Relaxed structures from a DFT study of the aqueous cleavage of the Si-N bond of Si(NH2)F2-NHSiH3 (a cluster model of silicon nitride) by water; 3 further explicit waters

They can include metastable forms and fragments. Learned potentials proposed many of the starting structures.

The reactants' complex (2 F, 14 H, 2 N, 4 O and 2 Si atoms, singlet), relaxed in B3LYP-D4 in a continuum of water:
24
pbc="F F F"
N -0.832 -0.81 2.283
Si -1.723 -0.141 1.008
F -3.327 -0.245 1.163
F -1.487 1.451 1.123
N -1.336 -0.794 -0.49
Si -2.315 -1.081 -1.9
O 1.606 -1.017 -0.921
O 1.977 -0.222 1.651
O 1.768 2.431 0.848
O 1.112 1.579 -1.69
H -0.811 -1.827 2.376
H -0.896 -0.377 3.206
H 1.564 2.222 -0.098
H -2.805 -2.481 -1.967
H -3.487 -0.175 -1.873
H -1.492 -0.816 -3.104
H 2.288 -1.607 -1.276
H 1.865 -0.82 0.017
H 1.952 0.745 1.452
H 1.06 -0.434 1.938
H -0.336 -1.001 -0.631
H 2.61 2.911 0.825
H 1.337 0.627 -1.55
H 1.71 1.882 -2.389

The products' complex (2 F, 14 H, 2 N, 4 O and 2 Si atoms, singlet), relaxed in B3LYP-D4 in a continuum of water:
24
pbc="F F F"
N 2.613 -0.169 -1.296
Si 0.768 -0.361 -1.918
F -0.799 -0.56 -2.526
F 1.373 -0.226 -3.438
N 0.064 0.299 1.886
Si -0.045 -1.407 2.21
O 0.43 1.025 -1.094
O 0.8 -1.857 -1.198
O -2.445 1.526 1.672
O -2.07 2.059 -0.982
H -1.576 1.057 1.826
H 3.226 -0.908 -1.653
H 0.345 0.571 0.937
H -0.471 -1.557 3.624
H 1.223 -2.164 2.029
H -1.072 -1.987 1.313
H 2.676 -0.202 -0.274
H -0.505 1.358 -1.126
H 0.615 0.842 2.554
H -0.028 -2.356 -1.264
H 3.025 0.724 -1.586
H -3.126 0.861 1.853
H -2.302 1.861 -0.038
H -2.72 1.572 -1.511

An intermediate (2 F, 14 H, 2 N, 4 O and 2 Si atoms, singlet), relaxed in B3LYP-D4 in a continuum of water:
24
pbc="F F F"
N -1.762 -1.866 -0.514
Si -1.06 -0.677 0.899
F -0.554 0.35 2.156
F -2.465 -0.998 1.694
N 0.303 -1.702 1.117
Si 1.605 -1.463 2.236
O -1.15 0.542 -0.225
O 1.455 2.749 -2.028
O -0.096 2.999 0.228
O 0.175 0.383 -2.617
H 0.463 3.039 1.019
H -1.94 -2.819 -0.181
H 0.4 -2.523 0.523
H 2.564 -2.577 2.018
H 2.327 -0.183 2.021
H 1.169 -1.503 3.656
H -1.131 -1.943 -1.318
H -0.803 1.43 0.053
H 2.39 2.556 -1.858
H 1.064 1.888 -2.32
H -2.653 -1.515 -0.879
H 0.536 2.978 -0.534
H -0.456 0.466 -3.348
H -0.377 0.391 -1.798

An intermediate (2 F, 14 H, 2 N, 4 O and 2 Si atoms, singlet), relaxed in B3LYP-D4 in a continuum of water:
24
pbc="F F F"
N 0.897 0.147 1.957
Si -0.187 -0.8 0.993
F -1.411 -0.761 2.171
F -0.095 -2.439 1.064
N -1.229 -0.13 -0.202
Si -2.842 0.448 0.031
O 1.869 1.38 -1.36
O 1.231 -0.94 -0.297
O 0.837 -2.745 -2.201
O 0.874 2.725 0.797
H 0.662 0.254 2.942
H 1.899 0.004 1.85
H -0.849 0.016 -1.135
H -2.933 1.526 1.051
H -3.291 1.009 -1.27
H -3.798 -0.62 0.425
H 2.823 1.538 -1.426
H 1.548 1.988 -0.645
H 1.519 -0.078 -0.736
H 1.077 -1.612 -1.024
H 0.442 -2.352 -2.996
H 0.195 -3.414 -1.914
H 0.804 1.855 1.279
H -0.042 3.004 0.649

An intermediate (2 F, 14 H, 2 N, 4 O and 2 Si atoms, singlet), relaxed in B3LYP-D4 in a continuum of water:
24
pbc="F F F"
N -1.086 0.775 1.168
Si -0.567 -0.786 0.559
F 1.032 -0.114 0.256
F -2.145 -1.44 0.777
N 0.167 -2.038 1.503
Si 1.841 -2.259 1.849
O -1.778 2.453 -0.905
O -0.707 -0.997 -1.137
O 2.017 1.503 -1.656
O -0.376 1.114 -2.54
H -0.358 1.35 1.591
H -1.895 0.756 1.788
H -0.469 -2.721 1.91
H 2.677 -2.493 0.642
H 1.953 -3.468 2.711
H 2.452 -1.124 2.592
H -2.732 2.391 -1.069
H -1.593 1.841 -0.119
H -0.5 0.208 -2.063
H -1.535 -1.431 -1.39
H 2.198 2.396 -1.323
H 1.799 0.965 -0.861
H 0.585 1.375 -2.309
H -0.98 1.744 -1.975

An intermediate (2 F, 14 H, 2 N, 4 O and 2 Si atoms, singlet), relaxed in B3LYP-D4 in a continuum of water:
24
pbc="F F F"
N -0.059 0.461 2.217
Si -0.521 1.339 0.807
F 0.048 2.855 0.509
F -1.903 1.968 1.552
N 1.093 0.683 -0.134
Si 1.527 1.452 -1.71
O 0.819 -2.227 -0.484
O -0.939 -1.231 -2.403
O -0.857 -2.253 1.755
O -1.406 0.647 -0.432
H 0.912 0.209 2.388
H -0.514 0.715 3.093
H 1.895 0.806 0.497
H 2.402 2.6 -1.402
H 0.295 1.879 -2.397
H 2.25 0.442 -2.513
H 0.239 -2.348 0.301
H 0.196 -2.046 -1.223
H -1.196 -0.555 -1.735
H -1.75 -1.73 -2.585
H -0.551 -2.78 2.509
H -0.631 -1.316 1.988
H 1.014 -0.35 -0.248
H -2.363 0.778 -0.351

An intermediate (2 F, 14 H, 2 N, 4 O and 2 Si atoms, singlet), relaxed in B3LYP-D4 in a continuum of water:
24
pbc="F F F"
N 0.741 -2.596 -0.202
Si 0.823 -0.663 -0.449
F 2.517 -0.802 -0.676
F 0.634 -0.92 -2.132
N -0.921 -0.408 -0.293
Si -2.083 -0.371 -1.547
O 1.07 -0.409 1.256
O -0.339 1.38 2.665
O 1.12 1.215 -0.865
O -0.333 2.945 0.458
H 2.042 1.503 -0.769
H 0.283 -3.06 -0.991
H -1.272 -0.206 0.64
H -2.214 -1.655 -2.292
H -3.411 -0.086 -0.933
H -1.845 0.681 -2.576
H 1.666 -3.025 -0.101
H 2 -0.436 1.516
H 0.541 1.883 -0.372
H 0.222 0.694 2.206
H 0.206 -2.835 0.637
H 0.204 1.712 3.396
H -1.232 2.995 0.1
H -0.42 2.465 1.324

An intermediate (2 F, 14 H, 2 N, 4 O and 2 Si atoms, singlet), relaxed in B3LYP-D4 in a continuum of water:
24
pbc="F F F"
N 2.125 -1.547 -1.291
Si 1.003 -0.134 -0.531
F -0.029 -0.362 -1.863
F 1.927 0.985 -1.448
N -0.148 1.359 0.012
Si 0.019 1.953 1.698
O 0.058 -1.286 0.363
O 2.048 0.075 0.838
O -3.027 0.766 -0.279
O -2.485 -1.907 -0.101
H -3.349 0.955 -1.173
H 2.996 -1.668 -0.767
H 0.034 2.131 -0.64
H -0.138 0.822 2.631
H 1.308 2.653 1.846
H -1.086 2.92 1.916
H 1.645 -2.451 -1.283
H 0.377 -1.424 1.265
H -1.142 1.107 -0.158
H 2.789 0.672 0.668
H 2.384 -1.353 -2.263
H -2.94 -0.22 -0.241
H -2.845 -2.321 0.698
H -1.524 -1.725 0.105
